Relaxed crystal structures

NdThAl4 (P6/mmm), relaxed in r2SCAN:
{"group": "P6/mmm", "cell": {"a": 4.415, "c": 8.41}, "sites": [["Nd", "1a", 0, 0, 0], ["Th", "1b", 0, 0, 0.5], ["Al", "4h", "1/3", "2/3", 0.2507]]}

NdNiAl4 (Cmcm), relaxed in r2SCAN:
{"group": "Cmcm", "cell": {"a": 4.101, "b": 15.727, "c": 6.607}, "sites": [["Nd", "4c", 0, 0.114, 0.25], ["Ni", "4c", 0, 0.7745, 0.25], ["Al", "8f", 0, 0.308, 0.0538], ["Al", "4c", 0, 0.92, 0.25], ["Al", "4b", 0, 0.5, 0]]}

LaNdAl4 (P6/mmm), relaxed in r2SCAN:
{"group": "P6/mmm", "cell": {"a": 4.589, "c": 7.83}, "sites": [["Nd", "1a", 0, 0, 0], ["La", "1b", 0, 0, 0.5], ["Al", "4h", "1/3", "2/3", 0.2407]]}

LaNdThAl6 (P6mm), relaxed in r2SCAN:
{"group": "P6mm", "cell": {"a": 4.427, "c": 12.906}, "sites": [["La", "1a", 0, 0, 0], ["Nd", "1a", 0, 0, 0.3356], ["Th", "1a", 0, 0, 0.6626], ["Al", "2b", "1/3", "2/3", 0.1724], ["Al", "2b", "1/3", "2/3", 0.5004], ["Al", "2b", "1/3", "2/3", 0.8256]]}

SrNdThAl6 (P6mm), relaxed in r2SCAN:
{"group": "P6mm", "cell": {"a": 4.433, "c": 13.313}, "sites": [["Sr", "1a", 0, 0, 0], ["Nd", "1a", 0, 0, 0.3389], ["Th", "1a", 0, 0, 0.6574], ["Al", "2b", "1/3", "2/3", 0.1856], ["Al", "2b", "1/3", "2/3", 0.4999], ["Al", "2b", "1/3", "2/3", 0.8111]]}

La2NdAl6 (P6/mmm), relaxed in r2SCAN:
{"group": "P6/mmm", "cell": {"a": 4.447, "c": 13.223}, "sites": [["Nd", "1a", 0, 0, 0], ["La", "2e", 0, 0, 0.3303], ["Al", "4h", "1/3", "2/3", 0.161], ["Al", "2d", "1/3", "2/3", 0.5]]}

La2NdAl6 (P6/mmm), relaxed in r2SCAN:
{"group": "P6/mmm", "cell": {"a": 7.708, "c": 4.401}, "sites": [["Nd", "1a", 0, 0, 0], ["La", "2c", "1/3", "2/3", 0], ["Al", "6k", 0.3321, 0, 0.5]]}

LaNdThAl6 (P-3m1), relaxed in r2SCAN:
{"group": "P-3m1", "cell": {"a": 5.704, "c": 13.967}, "sites": [["La", "2c", 0, 0, 0.3759], ["Nd", "2d", "1/3", "2/3", 0.0416], ["Th", "2d", "1/3", "2/3", 0.2927], ["Al", "1a", 0, 0, 0], ["Al", "2d", "1/3", "2/3", 0.6673], ["Al", "3f", 0.5, 0, 0.5], ["Al", "6i", 0.8332, 0.1668, 0.1659]]}

LaNdThAl6 (P-6m2), relaxed in r2SCAN:
{"group": "P-6m2", "cell": {"a": 7.671, "c": 4.294}, "sites": [["La", "1a", 0, 0, 0], ["Nd", "1c", "1/3", "2/3", 0], ["Th", "1e", "2/3", "1/3", 0], ["Al", "6m", 0.3354, 0.0011, 0.5]]}
